Relaxed structures from a DFT study of the aqueous cleavage of the Ga-O bond of Ga(OH)F(H2O)-OGa(OH)2(H2O) (a cluster model of Ga2O3) by HF with H3O⁺; 3 further explicit waters, its parts already together

They can include metastable forms and fragments. Learned potentials proposed many of the starting structures.

The reactants' complex (2 F, 2 Ga, 17 H and 10 O atoms, charge +1, singlet), relaxed in B3LYP-D4 in a continuum of water:
31
pbc="F F F"
O -1.073 2.636 -2.836
Ga -0.426 1.379 -1.7
O 1.137 0.537 -2.213
O -1.759 0.143 -1.119
O 0.147 2.096 -0.012
Ga 1.11 1.099 1.31
O -0.497 1.264 2.482
O 2.62 1.07 -0.058
F 2.212 1.8 2.559
F -2.484 0.407 1.261
O 0.999 -0.817 1.243
O -1.23 -2.396 -1.056
O 1.472 -1.872 -1.104
O -1.341 -1.9 1.697
H -2.018 2.8 -2.694
H 1.405 0.726 -3.125
H -1.536 -0.852 -1.178
H -2.08 0.295 -0.155
H -0.439 0.825 3.346
H 2.272 0.87 -0.975
H 3.329 0.431 0.123
H -1.919 -1.094 1.633
H 0.118 -1.238 1.509
H -0.496 2.712 0.377
H 1.273 -1.25 0.371
H -0.252 -2.409 -1.164
H -1.354 -2.477 -0.086
H 2.295 -2.331 -1.329
H 1.431 -1.05 -1.661
H -1.355 0.935 2.02
H -1.56 -2.34 2.532

The products' complex (2 F, 2 Ga, 17 H and 10 O atoms, charge +1, singlet), relaxed in B3LYP-D4 in a continuum of water:
31
pbc="F F F"
O -0.738 -1.595 1.19
Ga -0.206 -0.045 2.091
O -1.386 1.359 1.799
O 0.164 -0.28 3.865
O 1.324 0.599 1.145
Ga -1.26 0.568 -1.927
O -2.036 1.736 -0.577
O -2.036 -0.989 -0.949
F -2.364 0.379 -3.353
F -0.246 2.022 -2.548
O 0.367 -0.488 -2.087
O 3.096 -1.133 0.342
O 0.95 -2.514 -0.628
O 1.321 2.638 -0.457
H -1.201 -2.224 1.767
H -2.158 1.337 2.384
H -1.784 1.565 0.437
H 0.569 -1.144 4.036
H -1.852 2.673 -0.757
H -2.98 -0.88 -0.746
H -1.574 -1.248 -0.075
H 0.967 3.43 -0.024
H 0.572 -1.329 -1.543
H 2.032 -0.047 0.819
H 1.184 0.03 -2.172
H 2.49 -1.775 -0.095
H 3.67 -0.797 -0.364
H 0.329 -2.34 0.132
H 0.761 -3.405 -0.96
H 0.76 2.504 -1.257
H 1.265 1.389 0.511

An intermediate (2 F, 2 Ga, 17 H and 10 O atoms, charge +1, singlet), relaxed in B3LYP-D4 in a continuum of water:
31
pbc="F F F"
O 1.188 -1.917 -2.267
Ga 1.469 -1.017 -0.701
O 3.005 -0.108 -0.284
O 1.244 -2.23 0.807
O -0.027 0.089 -0.463
Ga -1.516 0.075 0.828
O -2.653 -0.775 -0.614
O -2.02 1.943 0.089
F -2.973 0.257 1.958
F -1.044 -1.644 1.521
O -0.275 0.938 2.211
O -1.457 -2.564 -2.117
O 2.029 1.899 1.25
O 0.368 2.789 -0.698
H 1.845 -2.609 -2.442
H 3.482 0.206 -1.067
H 1.373 -3.174 0.61
H 0.302 -2.11 1.183
H -3.466 -1.186 -0.278
H -1.231 2.476 -0.195
H -2.502 2.474 0.745
H 1.08 2.735 -0.017
H -0.688 1.637 2.744
H 0.183 1.012 -0.74
H 0.595 1.307 1.875
H -0.482 -2.4 -2.209
H -1.529 -3.445 -1.719
H 2.67 2.288 1.864
H 2.509 1.196 0.734
H -2.182 -1.473 -1.177
H 0.702 3.329 -1.43

An intermediate (2 F, 2 Ga, 17 H and 10 O atoms, charge +1, singlet), relaxed in B3LYP-D4 in a continuum of water:
31
pbc="F F F"
O 0.667 0.396 3.433
Ga -0.418 0.119 2.004
O -0.895 -1.596 1.475
O -1.835 1.287 1.811
O 0.508 0.55 0.28
Ga -0.678 0.472 -1.669
O -1.796 1.869 -0.724
O 0.561 -1.031 -2.148
F -1.678 0.451 -3.215
F 0.553 1.755 -2.226
O -1.875 -0.958 -0.853
O 2.683 -0.781 0.273
O 0.884 -2.758 -0.191
O 1.207 3.003 0.035
H 1.296 -0.332 3.555
H -1.416 -2.094 2.123
H -2.691 1.945 -1.094
H -1.799 2.044 2.415
H -1.9 1.721 0.279
H 0.306 -1.464 -2.98
H 0.653 -1.76 -1.457
H 1.124 2.873 -0.935
H -2.792 -0.654 -0.757
H 1.398 0.02 0.214
H -1.599 -1.311 0.052
H 3.244 -0.594 -0.495
H 2.302 -1.673 0.109
H 0.802 -3.717 -0.306
H 0.224 -2.486 0.499
H 2.149 3.169 0.199
H 0.812 1.533 0.297
